Relaxed surfaces of Fe4O5 (Cmcm)

Miller indices refer to the conventional cell with roughly a = 2.9 Å, b = 9.8 Å, c = 12.6 Å. A slab's termination, or an adsorbate's site, needn't be the most stable one. Unless it was free, the lattice is the bulk crystal's, which may come from another functional.

A (001) slab (16 Fe and 20 O atoms, net moment 17 μB), relaxed in r2SCAN with the first 12 atoms held:
36
Lattice="2.836 0 0 0 9.8556 0 0 0 26.7564" pbc="T T F"
Fe 0 2.283 11.802
Fe 1.418 7.211 11.802
O 1.418 3.775 12.008
O 0 8.703 12.008
O 0 1.178 13.427
Fe 0 4.554 13.375
O 1.418 6.106 13.427
Fe 1.418 9.482 13.375
O 1.418 3.633 14.676
O 0 8.56 14.676
Fe 0 2.142 15.076
Fe 1.418 7.07 15.076
O 1.418 3.287 7.059
Fe 0 4.534 7.331
O 1.418 5.706 8.337
O 0 0.863 8.554
Fe 1.418 2.138 8.589
Fe 0 7.052 8.993
O 1.418 8.276 9.58
O 0 3.289 9.691
Fe 1.418 4.645 10.235
Fe 0 9.714 10.15
O 0 6.058 10.801
O 1.418 1.111 10.971
O 0 5.85 15.86
O 1.418 0.923 16.05
Fe 0 9.386 16.527
Fe 1.418 4.583 16.602
O 1.418 8.003 17.011
O 0 3.131 17.052
Fe 1.418 1.933 17.861
O 1.418 5.553 18.232
Fe 0 6.825 18.16
O 0 0.613 18.572
Fe 1.418 9.252 19.448
O 0 8.003 19.6

A (001) slab (8 Fe and 10 O atoms, net moment 8.4 μB), relaxed in r2SCAN with the first 8 atoms held:
18
Lattice="2.836 0 0 1.418 4.9278 0 0 0 25.4558" pbc="T T F"
Fe 1.418 1.914 10.38
O 2.836 0.424 10.78
O 1.418 2.878 12.028
Fe 2.836 4.429 12.081
O 2.836 0.281 13.447
Fe 1.418 1.773 13.654
O 2.836 2.901 14.604
Fe 1.418 4.274 15.207
O 1.419 3.458 7.186
Fe 2.837 2.291 7.643
O 1.418 0.996 8.358
Fe 1.418 4.497 8.804
O 2.836 3.144 9.548
O 1.418 0.755 15.711
Fe 2.835 1.878 16.752
O 1.417 3.389 17.06
Fe 2.834 4.55 18.09
O 2.834 0.861 18.384

A (130) slab (40 Fe and 50 O atoms, net moment 42.8 μB), relaxed in r2SCAN with the first 32 atoms held:
90
Lattice="6.51 0 0 -0.3299 12.5673 0 0 0 25.0489" pbc="T T F"
O 0.824 0.397 10.554
Fe 5.509 1.347 10.874
O 3.346 4.413 10.949
Fe 5.402 4.622 10.855
O 3.454 1.745 10.982
Fe 1.594 9.29 11.421
O 3.695 9.344 11.362
Fe 1.83 3.034 11.482
O 6.239 2.98 11.54
O -0.03 10.58 11.921
Fe 4.532 7.702 12.047
O 0.078 7.911 11.954
Fe 4.425 10.977 12.029
O 2.6 11.927 12.349
O 2.751 6.744 12.362
Fe 0.785 6.138 12.524
Fe 0.62 12.421 12.524
O 5.481 0.349 12.7
O 5.329 5.531 12.687
Fe 3.656 1.298 13.02
Fe 3.549 4.574 13.002
O 1.601 1.696 13.128
O 1.493 4.365 13.095
O 1.842 9.295 13.509
Fe -0.024 2.986 13.628
Fe 6.251 9.241 13.567
O 4.385 2.932 13.687
O 4.735 7.862 14.1
O 4.627 10.531 14.067
Fe 2.678 7.653 14.193
Fe 2.572 10.929 14.175
O 0.747 11.878 14.495
O 0.79 9.341 7.184
Fe 5.326 9.204 7.428
O 3.866 7.935 7.64
O 3.664 10.607 7.75
Fe 1.772 7.744 7.785
Fe 1.481 11.016 7.839
O -0.263 12.064 8.039
O -0.009 6.686 8.12
O 2.575 0.322 8.308
O 2.483 5.758 8.31
Fe 4.459 6.203 8.33
Fe 4.222 12.402 8.297
Fe 0.763 4.814 8.748
Fe 0.778 1.327 8.753
O 5.152 4.449 8.81
O 5.215 1.658 8.852
O 1.616 3.039 9.123
Fe 3.834 3.036 9.274
Fe 3.465 9.33 9.28
O 5.563 9.361 9.409
O 1.974 7.969 9.835
O 1.807 10.617 9.839
Fe -0.176 11.051 9.814
Fe -0.056 7.682 9.881
Fe 2.727 6.167 10.296
O 4.657 6.799 10.258
O 4.47 11.909 10.256
Fe 2.527 12.499 10.278
O 0.704 5.569 10.605
O 0.867 6.706 14.444
O 3.611 0.366 14.793
O 3.424 5.476 14.791
Fe 5.354 6.109 14.753
Fe 5.224 12.344 14.771
Fe 1.747 1.225 15.235
O 6.274 1.658 15.21
O 6.107 4.307 15.213
Fe 1.626 4.593 15.168
O 2.518 2.914 15.64
Fe 4.616 2.946 15.769
Fe 4.247 9.24 15.775
O -0.046 9.237 15.926
O 2.929 7.827 16.239
O 2.865 10.617 16.197
Fe 0.808 7.461 16.301
Fe 0.793 10.948 16.295
Fe 3.622 6.073 16.719
O 5.598 6.518 16.739
O 5.506 11.953 16.741
Fe 3.529 12.44 16.752
O 1.579 5.589 16.929
O 1.834 0.212 17.01
Fe 0.09 1.259 17.21
O 4.417 1.668 17.299
Fe 6.309 4.532 17.264
O 4.215 4.34 17.408
Fe 2.755 3.071 17.621
O 0.781 2.935 17.865

A (132) slab (48 Fe and 60 O atoms, net moment 53 μB), relaxed in r2SCAN with the first 40 atoms held:
108
Lattice="6.51 0 0 -3.1335 13.3722 0 0 0 26.5505" pbc="T T F"
O 2.773 6.677 11.104
Fe 1.473 10.171 11.182
Fe 0.718 7.019 11.334
O -0.582 10.513 11.412
O -1.106 7.815 11.942
O 6.28 0.915 12.226
Fe 2.545 4.881 12.233
O 4.646 4.95 12.195
O -0.69 13.051 12.238
Fe 1.366 13.279 12.217
Fe 1.736 1.541 12.267
O 3.702 2.168 12.308
Fe 5.482 3.176 12.317
O 1.028 3.404 12.295
Fe 3.424 8.227 12.267
O 2.202 11.504 12.338
Fe -2.207 11.574 12.3
O 1.444 8.639 12.592
O 0.92 5.942 13.121
Fe -0.38 9.436 13.199
Fe -1.135 6.284 13.351
O 4.075 9.778 13.43
O 3.55 7.08 13.959
O 4.426 0.18 14.243
O 2.793 4.215 14.212
Fe -0.487 12.544 14.234
Fe -0.117 0.806 14.284
O 1.849 1.433 14.325
Fe 3.629 2.441 14.334
O 5.685 2.669 14.312
Fe 0.691 4.146 14.25
Fe 1.571 7.492 14.284
Fe 2.45 10.839 14.317
O -2.543 12.316 14.255
O 0.349 10.769 14.355
O -0.409 7.904 14.609
O -0.933 5.207 15.138
Fe 4.276 8.701 15.216
Fe 3.522 5.549 15.368
O 2.221 9.043 15.447
O -0.343 7.994 7.173
Fe 4.435 8.6 7.536
O 2.65 9.196 7.915
O 6.115 1.168 8.13
O 1.881 6.201 8.145
Fe 0.597 9.38 8.143
O -0.594 13.249 8.078
Fe 4.329 0.455 8.19
O 3.538 2.462 8.164
O 4.83 4.892 8.205
Fe -0.116 6.285 8.153
Fe 1.61 1.572 8.282
Fe 5.522 3.105 8.327
O 1.002 3.519 8.263
Fe 2.821 4.544 8.292
O -1.364 10.215 8.608
O 4.522 7.393 9.237
Fe 3.113 10.743 9.23
O 1.166 11.061 9.237
Fe 2.529 7.573 9.264
Fe -0.594 11.871 9.495
O 0.779 8.477 9.937
Fe -0.059 0.628 10.133
O -2.505 12.191 10.135
Fe 3.684 2.237 10.244
Fe 4.459 5.594 10.182
O 0.017 5.666 10.183
Fe -1.197 8.971 10.237
O 4.424 0.412 10.27
O 1.651 1.71 10.268
O 5.604 2.97 10.316
Fe 0.91 3.915 10.299
O 2.955 4.136 10.301
O 3.312 9.398 10.656
O 1.683 6.322 15.895
O 2.04 11.584 16.25
O -0.609 12.75 16.235
Fe 4.445 0.11 16.307
O -0.033 0.637 16.283
O 3.704 1.936 16.281
Fe -0.318 6.749 16.314
Fe -2.425 11.804 16.251
Fe 1.677 1.719 16.417
O 0.99 3.529 16.416
O -1.533 10.054 16.368
Fe 0.536 10.126 16.368
O 4.216 7.243 16.613
Fe 5.589 3.849 17.055
O 3.828 4.659 17.314
Fe 1.882 4.977 17.32
Fe 2.466 8.147 17.287
O 0.473 8.327 17.314
O -0.151 5.505 17.942
Fe -0.527 12.615 18.224
Fe 0.008 0.775 18.269
O 0.165 10.828 18.345
Fe 2.174 11.176 18.259
O -2.517 12.2 18.287
O 2.013 1.18 18.42
Fe 3.8 1.892 18.36
Fe 4.397 6.34 18.408
Fe -1.399 9.435 18.397
O 3.113 9.519 18.406
O 1.457 13.257 18.386
O 5.589 2.471 18.472
O 2.345 6.524 18.635
Fe 0.56 7.12 19.015
O -1.172 7.726 19.377

A (012) slab (40 Fe and 50 O atoms, net moment 43.4 μB), relaxed in r2SCAN with the first 28 atoms held:
90
Lattice="2.836 0 0 0 23.7437 0 0 0 27.0463" pbc="T T F"
O 1.418 18.17 11.229
O 1.418 21.159 11.494
O 1.418 0.175 11.744
O 0 3.129 11.914
O 1.418 5.7 12.154
O 0 8.189 12.285
O 1.418 10.759 12.525
O 0 13.714 12.695
O 0 16.473 12.944
O 0 19.463 13.21
Fe 1.418 17.95 13.394
Fe 1.418 3.067 13.486
Fe 1.418 9.035 13.523
Fe 0 11.916 13.49
Fe 1.418 20.907 13.523
Fe 0 6.154 13.557
Fe 1.418 15.003 13.56
Fe 1.418 0.12 13.653
O 0 22.351 13.836
O 0 1.597 14.102
O 0 4.356 14.352
O 1.418 7.311 14.522
O 0 9.881 14.761
O 1.418 12.37 14.893
O 0 14.941 15.132
O 1.418 17.895 15.302
O 1.418 20.655 15.552
O 1.418 23.644 15.818
O 0 23.359 7.342
O 1.418 2.499 7.463
O 0 5.407 7.6
O 0 8.185 7.777
O 0 11.022 7.882
Fe 1.418 0.726 8.089
Fe 0 3.618 8.144
O 0 13.946 8.14
Fe 1.418 6.66 8.225
Fe 1.418 9.541 8.161
Fe 1.418 12.42 8.295
Fe 0 21.753 8.326
Fe 1.418 15.377 8.499
Fe 1.418 18.464 8.533
O 0 17.001 8.65
O 0 19.828 8.931
O 1.418 22.624 9.431
O 0 1.318 9.569
O 1.418 3.923 9.714
O 0 6.602 9.942
O 1.418 9.544 10.077
O 1.418 12.32 10.26
O 1.418 15.24 10.488
Fe 1.418 2.007 10.831
Fe 0 13.716 10.824
Fe 0 4.865 10.878
Fe 1.418 7.716 10.877
Fe 0 16.706 10.934
Fe 0 22.725 10.882
Fe 0 10.776 10.955
Fe 0 19.725 11.012
Fe 0 22.088 16.035
Fe 0 1.364 16.113
Fe 0 7.294 16.091
Fe 0 4.354 16.222
Fe 1.418 10.354 16.17
Fe 0 13.205 16.168
Fe 1.418 16.064 16.215
Fe 0 19.089 16.164
O 1.418 2.83 16.559
O 1.418 5.75 16.787
O 1.418 8.526 16.969
O 0 11.468 17.104
O 1.418 14.147 17.333
O 0 16.752 17.478
O 1.418 19.19 17.615
O 0 21.986 18.115
O 0 1.069 18.397
Fe 1.418 2.693 18.548
Fe 1.418 23.35 18.513
Fe 0 20.061 18.72
Fe 1.418 5.65 18.751
Fe 1.418 11.41 18.821
O 0 4.124 18.907
Fe 1.418 8.529 18.885
Fe 0 14.452 18.902
Fe 1.418 17.344 18.958
O 0 7.049 19.165
O 0 9.885 19.269
O 0 12.663 19.446
O 1.418 15.571 19.584
O 0 18.455 19.705
